Relaxed surfaces of AlLaN2 (I-42d)

Miller indices refer to the conventional cell with roughly a = 5.5 Å, c = 7.5 Å. A slab's termination, or an adsorbate's site, needn't be the most stable one. Unless it was free, the lattice is the bulk crystal's, which may come from another functional.

A (101) slab (12 Al, 12 La and 24 N atoms), relaxed in r2SCAN+rVV10 with the first 18 atoms held:
48
Lattice="5.3423 0 0 0.4297 9.4882 0 0 0 28.8619" pbc="T T F"
N 1.244 0.351 12.227
N 4.13 5.095 12.227
La 3.531 1.102 12.778
La 1.074 5.846 12.778
N 1.918 3.708 13.68
N 4.804 8.452 13.68
Al 3.745 4.221 13.88
Al 1.289 8.965 13.88
N 4.589 2.601 14.431
N 2.133 7.345 14.431
Al 1.074 2.596 14.982
Al 3.96 7.34 14.982
N 1.459 0.738 15.182
N 4.344 5.482 15.182
La 3.745 0.971 16.084
La 1.289 5.715 16.084
N 1.673 3.339 16.635
N 4.559 8.083 16.635
N 3.943 1.074 7.778
La 0.207 2.551 7.967
La 3.748 8.333 8.342
Al 3.284 1.527 9.493
N 4.437 6.286 9.514
N 1.429 1.504 9.591
Al 0.896 6.328 9.655
N 1.753 7.929 9.684
N 4.192 3.066 9.969
Al 0.632 0 10.445
Al 3.625 4.771 10.416
N 4.047 0.014 10.471
N 1.763 4.989 10.488
La 0.777 2.912 11.473
La 3.53 7.574 11.629
La 3.965 4.112 17.156
La 1.533 8.745 17.329
N 2.508 6.607 18.176
N 4.788 2.111 18.253
Al 1.328 2.497 18.345
Al 4.306 7.212 18.351
N 5.114 5.529 18.719
N 2.116 0.825 18.812
Al 1.52 5.409 19.11
Al 3.903 0.788 19.329
N 5.179 8.579 19.363
N 2.06 3.755 19.645
La 4.315 3.59 20.469
La 0.905 0.048 20.818
N 4.505 1.432 21.031

A (102) slab (14 Al, 14 La and 28 N atoms), relaxed in r2SCAN+rVV10 with the first 24 atoms held:
56
Lattice="5.553 0 0 0 13.2601 0 0 0 25.2252" pbc="T T F"
N 1.388 8.312 10.854
La 2.776 2.969 11.096
N 0.946 4.626 11.096
La 2.776 6.284 11.096
Al 2.776 9.599 11.096
N 1.831 11.256 11.096
Al 2.776 12.914 11.096
N 1.388 0.941 11.337
N 4.165 12.616 12.371
Al 0 0.643 12.613
N 4.607 2.301 12.613
Al 0 3.958 12.613
La 0 7.273 12.613
N 3.722 8.931 12.613
La 0 10.588 12.613
N 4.165 5.245 12.854
N 1.388 3.661 13.888
La 2.776 1.633 14.13
Al 2.776 4.948 14.13
N 1.831 6.605 14.13
Al 2.776 8.263 14.13
La 2.776 11.578 14.13
N 0.946 13.235 14.13
N 1.388 9.55 14.371
La 2.672 10.957 7.926
N 1.321 12.799 7.964
La 2.727 7.655 8.131
N 1.123 9.384 8.177
Al 2.435 0.84 8.445
N 1.948 2.558 8.41
Al 2.605 4.224 8.377
N 1.593 5.719 8.454
N 4.176 4.189 9.29
La 5.439 2.155 9.46
Al 0.029 5.43 9.533
N 3.764 0.324 9.566
Al 0.003 8.648 9.566
La 5.532 11.906 9.645
N 4.603 7.026 9.67
N 4.103 9.889 9.725
N 4.103 7.973 15.5
La 5.532 5.956 15.58
N 4.603 10.836 15.555
N 3.764 4.278 15.659
Al 0.003 9.214 15.659
Al 0.029 12.431 15.692
La 5.439 2.446 15.765
N 4.176 0.412 15.935
Al 2.605 0.378 16.848
N 1.948 2.043 16.815
Al 2.435 3.762 16.781
N 1.593 12.143 16.771
N 1.123 8.478 17.048
La 2.727 10.207 17.094
N 1.321 5.063 17.262
La 2.672 6.905 17.299

A (101) slab (12 Al, 12 La and 24 N atoms), relaxed in r2SCAN+rVV10 with the first 18 atoms held:
48
Lattice="5.553 0 0 0 9.1282 0 0 0 28.8619" pbc="T T F"
N 3.722 3.684 12.227
N 0.946 8.248 12.227
La 0 2.121 12.778
La 2.776 6.685 12.778
N 4.165 0.288 13.68
N 1.388 4.852 13.68
Al 2.776 3.558 13.88
Al 0 8.122 13.88
N 1.831 1.995 14.431
N 4.607 6.559 14.431
Al 2.776 0.432 14.982
Al 0 4.996 14.982
N 4.165 3.701 15.182
N 1.388 8.265 15.182
La 0 1.869 16.084
La 2.776 6.433 16.084
N 3.722 0.306 16.635
N 0.946 4.87 16.635
N 0.918 2.596 7.873
La 0.385 4.735 8.032
La 2.659 1.222 8.374
N 1.581 8.46 9.31
N 4.426 3.857 9.444
Al 0.025 2.335 9.551
Al 2.594 7.012 9.74
N 1.819 5.376 9.993
N 4.59 0.909 10.144
Al 2.86 3.836 10.533
Al 0.02 8.46 10.481
N 1.539 2.475 10.668
N 4.157 7.179 10.668
La 5.502 5.28 11.548
La 2.786 0.687 11.69
La 0.01 7.866 17.172
La 2.725 3.274 17.313
N 1.38 1.374 18.194
N 4.315 6.079 18.194
Al 0.083 4.718 18.329
Al 2.797 0.093 18.381
N 1.814 7.644 18.717
N 4.595 3.178 18.869
Al 5.37 1.541 19.122
Al 2.801 6.219 19.311
N 1.649 4.696 19.417
N 4.357 0.094 19.552
La 5.435 7.331 20.488
La 3.161 3.818 20.83
N 3.694 5.958 20.989
